Relaxed surfaces of LaRh2Al3 (P6/mmm)

Miller indices refer to the conventional cell with roughly a = 5.5 Å, c = 4.1 Å. A slab's termination, or an adsorbate's site, needn't be the most stable one. Unless it was free, the lattice is the bulk crystal's, which may come from another functional.

A (11-21) slab (12 Al, 4 La and 8 Rh atoms), relaxed in RPBE with the first 12 atoms held:
24
Lattice="6.9549 0 0 0.187 6.9524 0 0 0 23.7483" pbc="T T F"
Al 2.537 2.469 10.137
La 0.187 0.182 11.295
Al 3.664 0.182 11.295
Rh 4.886 2.5 11.295
Al 0.281 3.658 11.295
Rh 2.63 4.817 11.295
Al 4.979 4.847 12.453
Rh 4.886 0.243 13.612
La 2.63 2.56 13.612
Al 6.107 2.56 13.612
Rh 0.374 4.878 13.612
Al 2.724 6.036 13.612
Al 0.172 0.168 8.041
La 4.809 4.682 8.887
Al 4.803 1.185 8.998
Al 1.314 4.77 8.998
Rh 2.427 0.104 9.126
Rh 0.169 2.423 9.126
Al 0.315 0.307 14.866
Rh 2.76 0.163 15.757
Rh 0.237 2.754 15.757
Al 4.956 1.505 15.908
Al 1.637 4.913 15.908
La 5.147 5.011 15.957

A (11-21) slab (12 Al, 4 La and 8 Rh atoms), relaxed in RPBE with the first 13 atoms held:
24
Lattice="6.9549 0 0 0.187 6.9524 0 0 0 23.7483" pbc="T T F"
Al 0.172 0.168 6.791
La 4.809 4.682 7.637
Al 4.803 1.185 7.748
Al 1.314 4.77 7.748
Rh 2.427 0.104 7.876
Rh 0.169 2.423 7.876
Al 2.537 2.469 8.887
La 0.187 0.182 10.045
Al 3.664 0.182 10.045
Rh 4.886 2.5 10.045
Al 0.281 3.658 10.045
Rh 2.63 4.817 10.045
Al 4.979 4.847 11.203
Al 6.072 2.571 12.319
Al 2.733 6.001 12.319
Rh 4.947 0.203 12.353
Rh 0.336 4.94 12.353
La 2.626 2.556 12.473
Al 0.328 0.319 13.604
Rh 2.78 0.161 14.466
Rh 0.235 2.774 14.466
Al 4.978 1.496 14.646
Al 1.63 4.936 14.646
La 5.151 5.014 14.696

A (11-21) slab with CO added as an adsorbate (12 Al, 1 C, 4 La, 1 O and 8 Rh atoms), relaxed in RPBE with the first 17 atoms held:
26
Lattice="6.9549 0 0 0.187 6.9524 0 0 0 23.7483" pbc="T T F"
La 5.147 5.011 6.541
Al 4.956 1.505 6.591
Al 1.637 4.913 6.591
Rh 2.76 0.163 6.741
Rh 0.237 2.754 6.741
Al 0.315 0.307 7.632
Rh 4.886 0.243 8.887
La 2.63 2.56 8.887
Al 6.107 2.56 8.887
Rh 0.374 4.878 8.887
Al 2.724 6.036 8.887
Al 4.979 4.847 10.045
La 0.187 0.182 11.203
Al 3.664 0.182 11.203
Rh 4.886 2.5 11.203
Al 0.281 3.658 11.203
Rh 2.63 4.817 11.203
Al 2.488 2.477 12.418
Rh 2.431 0.089 13.374
Al 1.307 4.849 13.441
Al 4.757 1.24 13.491
La 4.756 4.769 13.607
Rh 6.974 2.63 13.733
Al 0.186 0.227 14.416
C 6.963 3.054 15.56
O 6.967 3.317 16.7

A (11-21) slab with CO added as an adsorbate (12 Al, 1 C, 4 La, 1 O and 8 Rh atoms), relaxed in RPBE with the first 13 atoms held:
26
Lattice="6.9549 0 0 0.187 6.9524 0 0 0 23.7483" pbc="T T F"
Al 0.172 0.168 6.791
La 4.809 4.682 7.637
Al 4.803 1.185 7.748
Al 1.314 4.77 7.748
Rh 2.427 0.104 7.876
Rh 0.169 2.423 7.876
Al 2.537 2.469 8.887
La 0.187 0.182 10.045
Al 3.664 0.182 10.045
Rh 4.886 2.5 10.045
Al 0.281 3.658 10.045
Rh 2.63 4.817 10.045
Al 4.979 4.847 11.203
Al 6.096 2.583 12.335
Al 2.718 6.015 12.306
Rh 4.951 0.206 12.36
La 2.644 2.578 12.423
Rh 0.323 4.905 12.381
Al 0.324 0.372 13.568
Rh 2.759 0.209 14.434
Al 4.932 1.559 14.6
Al 1.604 5.011 14.641
Rh 0.192 2.909 14.742
La 5.107 5.088 14.704
C 0.375 2.688 16.603
O 0.471 2.529 17.754
